Relaxed surfaces of CoAs (P63/mmc)

Miller indices refer to the conventional cell with roughly a = 3.5 Å, c = 5.0 Å. A slab's termination, or an adsorbate's site, needn't be the most stable one. Unless it was free, the lattice is the bulk crystal's, which may come from another functional.

A (10-11) slab (16 As and 16 Co atoms), relaxed in r2SCAN+rVV10 with the first 14 atoms held:
32
Lattice="6.0927 0 0 2.034 6.7639 0 0 0 24.4244" pbc="T T F"
As 5.073 2.174 10.697
As 6.09 5.556 10.697
Co 3.042 0.941 10.912
Co 4.059 4.323 10.912
As 2.027 3.089 11.126
As 3.044 6.471 11.126
Co 5.071 0.331 12.212
Co 6.088 3.713 12.212
As 3.039 0.954 13.298
As 4.056 4.336 13.298
Co 2.025 3.102 13.513
Co 3.042 6.484 13.513
As 6.086 1.869 13.727
As 7.103 5.251 13.727
As 6.731 3.453 7.796
As 8.048 6.734 7.913
As 2.897 1.151 8.287
Co 4.972 1.946 8.404
Co 6.057 5.736 8.393
As 4.103 4.088 8.495
Co 3.771 6.201 9.089
Co 1.892 4.587 9.422
Co 1.061 1.86 9.509
Co 4.006 2.184 14.915
Co 5.209 6.219 15.004
Co 3.327 4.606 15.336
As 3 6.72 15.93
Co 6.188 2.098 16.019
Co 7.138 5.071 16.035
As 2.17 2.891 16.139
As 5.146 4.075 16.509
As 4.429 0.593 16.628

A (10-11) slab (16 As and 16 Co atoms), relaxed in r2SCAN+rVV10 with the first 16 atoms held:
32
Lattice="6.0927 0 0 2.034 6.7639 0 0 0 23.3386" pbc="T T F"
As 5.073 2.174 9.611
As 6.09 5.556 9.611
Co 3.042 0.941 9.826
Co 4.059 4.323 9.826
As 2.027 3.089 10.04
As 3.044 6.471 10.04
Co 5.071 0.331 11.126
Co 6.088 3.713 11.126
As 3.039 0.954 12.212
As 4.056 4.336 12.212
Co 2.025 3.102 12.427
Co 3.042 6.484 12.427
As 6.086 1.869 12.642
As 7.103 5.251 12.642
Co 4.054 2.492 13.727
Co 5.071 5.874 13.727
As 5.941 0.055 6.976
As 6.958 3.437 6.976
As 3.005 0.934 7.41
Co 4.947 2.195 7.386
As 4.022 4.316 7.41
Co 5.964 5.577 7.386
Co 1.004 1.553 8.465
Co 2.021 4.935 8.465
As 2.083 3.195 14.822
As 3.1 6.577 14.822
Co 6.217 1.934 14.877
Co 7.234 5.316 14.877
As 4.43 0.62 15.464
As 5.447 4.002 15.464
Co 2.37 1.283 15.919
Co 3.387 4.665 15.919

A (20-21) slab (28 As and 28 Co atoms), relaxed in r2SCAN+rVV10 with the first 18 atoms held:
56
Lattice="7.0631 0 0 -1.7545 10.4033 0 0 0 24.2317" pbc="T T F"
Co 0.022 6.545 10.657
Co 3.554 6.545 10.657
As 1.788 8.031 11.263
As 5.319 8.031 11.263
Co 0.022 4.168 11.386
Co 3.554 4.168 11.386
As 1.789 0.304 11.51
As 5.32 0.304 11.51
Co 0.022 1.791 12.116
Co 3.554 1.791 12.116
As 1.788 3.277 12.721
As 5.319 3.277 12.721
Co 1.8 9.817 12.845
Co 5.331 9.817 12.845
As 0.034 5.954 12.969
As 3.566 5.954 12.969
Co 1.8 7.44 13.575
Co 5.331 7.44 13.575
As 3.572 4.514 7.089
As 0.111 3.8 7.239
Co 5.708 5.606 7.742
Co 1.549 5.6 7.828
As 0.218 7.358 8.119
As 3.306 7.045 8.288
As 1.778 10.265 8.411
Co 5.048 3.368 8.537
As 5.293 9.845 8.523
Co 2.091 3.339 8.557
Co 5.285 7.648 9.095
Co 1.536 0.951 9.312
Co 5.552 0.968 9.326
As 0.025 2.656 9.628
As 3.564 2.165 9.823
Co 0.323 8.987 9.806
Co 3.219 8.983 9.769
As 5.318 5.098 10.049
As 1.794 5.092 10.079
As 0.028 8.892 14.153
As 3.567 8.887 14.183
As 0.013 1.416 14.409
Co 1.499 4.997 14.425
Co 5.666 5.001 14.463
As 3.552 0.925 14.603
Co 2.041 2.63 14.92
Co 5.087 2.613 14.905
Co 3.6 6.337 15.136
Co 1.485 0.242 15.674
Co 5.591 0.213 15.695
As 3.593 4.14 15.709
As 0.044 3.72 15.821
As 5.579 6.94 15.944
As 1.604 6.627 16.112
Co 0.273 8.384 16.404
Co 3.177 8.378 16.49
As 1.711 10.185 16.993
As 5.314 9.471 17.143

A (10-12) slab (12 As and 12 Co atoms), relaxed in r2SCAN+rVV10 with the first 8 atoms held:
24
Lattice="3.5203 0 0 0 7.8882 0 0 0 24.3077" pbc="T T F"
As 0 5.499 10.87
Co 0 3.135 11.189
Co 1.76 7.079 11.189
As 0 0.771 11.507
As 1.76 3.123 12.8
Co 1.76 0.758 13.119
Co 0 4.702 13.119
As 1.76 6.282 13.437
As 0 1.932 6.869
As 0 5.182 7.349
Co 1.76 3.514 7.5
Co 0 7.51 7.638
As 1.76 0.066 9.027
Co 1.76 5.572 9.121
Co 0 1.686 9.191
As 1.76 3.255 9.693
As 0 0.643 14.615
Co 1.76 2.21 15.116
Co 0 6.212 15.185
As 0 3.83 15.282
Co 1.76 4.276 16.67
Co 0 0.381 16.807
As 1.76 6.604 16.958
As 1.76 1.964 17.438

A (10-10) slab (8 As and 8 Co atoms), relaxed in r2SCAN+rVV10 with the first 6 atoms held:
16
Lattice="3.5203 0 0 0 4.9728 0 0 0 25.2559" pbc="T T F"
Co 1.76 0 11.097
Co 1.76 2.486 11.097
As 0 1.243 12.123
As 1.76 3.73 13.133
Co 0 0 14.159
Co 0 2.486 14.159
As 1.76 3.731 7.131
Co 0 2.529 8.205
Co 0 4.93 8.206
As 1.76 1.244 8.983
As 0 3.729 10.137
As 1.76 1.243 15.119
As 0 3.73 16.273
Co 1.76 2.444 17.05
Co 1.76 0.043 17.051
As 0 1.245 18.125

A (21-30) slab (20 As and 20 Co atoms), relaxed in r2SCAN+rVV10 with the first 14 atoms held:
40
Lattice="4.9728 0 0 0 9.3309 0 0 0 25.5709" pbc="T T F"
As 3.73 8.011 10.857
As 1.243 6.019 11.249
Co 0 4.018 11.63
Co 2.486 4.018 11.63
As 3.73 2.017 12.012
As 1.243 0.026 12.404
Co 0 7.356 12.785
Co 2.486 7.356 12.785
As 3.73 5.355 13.167
As 1.243 3.363 13.559
Co 0 1.362 13.941
Co 2.486 1.362 13.941
As 3.73 8.692 14.322
As 1.243 6.701 14.714
As 3.701 6.943 7.235
As 1.514 5.174 7.629
As 3.963 1.599 8.288
Co 2.465 3.249 8.475
Co 0.04 3.607 8.546
Co 4.002 8.712 8.592
As 1.258 8.649 8.909
Co 0.049 6.366 9.048
Co 2.508 6.778 9.321
As 3.54 4.742 9.748
As 1.207 2.61 10.187
Co 2.559 0.738 10.284
Co 0.032 0.645 10.59
Co 2.518 4.735 14.981
Co 0.073 4.643 15.287
As 3.693 2.77 15.384
As 1.054 0.638 15.823
Co 0.022 7.933 16.249
Co 2.536 8.345 16.523
As 3.744 6.063 16.662
Co 2.527 1.773 17.025
Co 1.516 6 16.979
Co 4.951 2.132 17.096
As 1.477 3.782 17.283
As 4.001 0.207 17.942
As 1.214 7.769 18.336
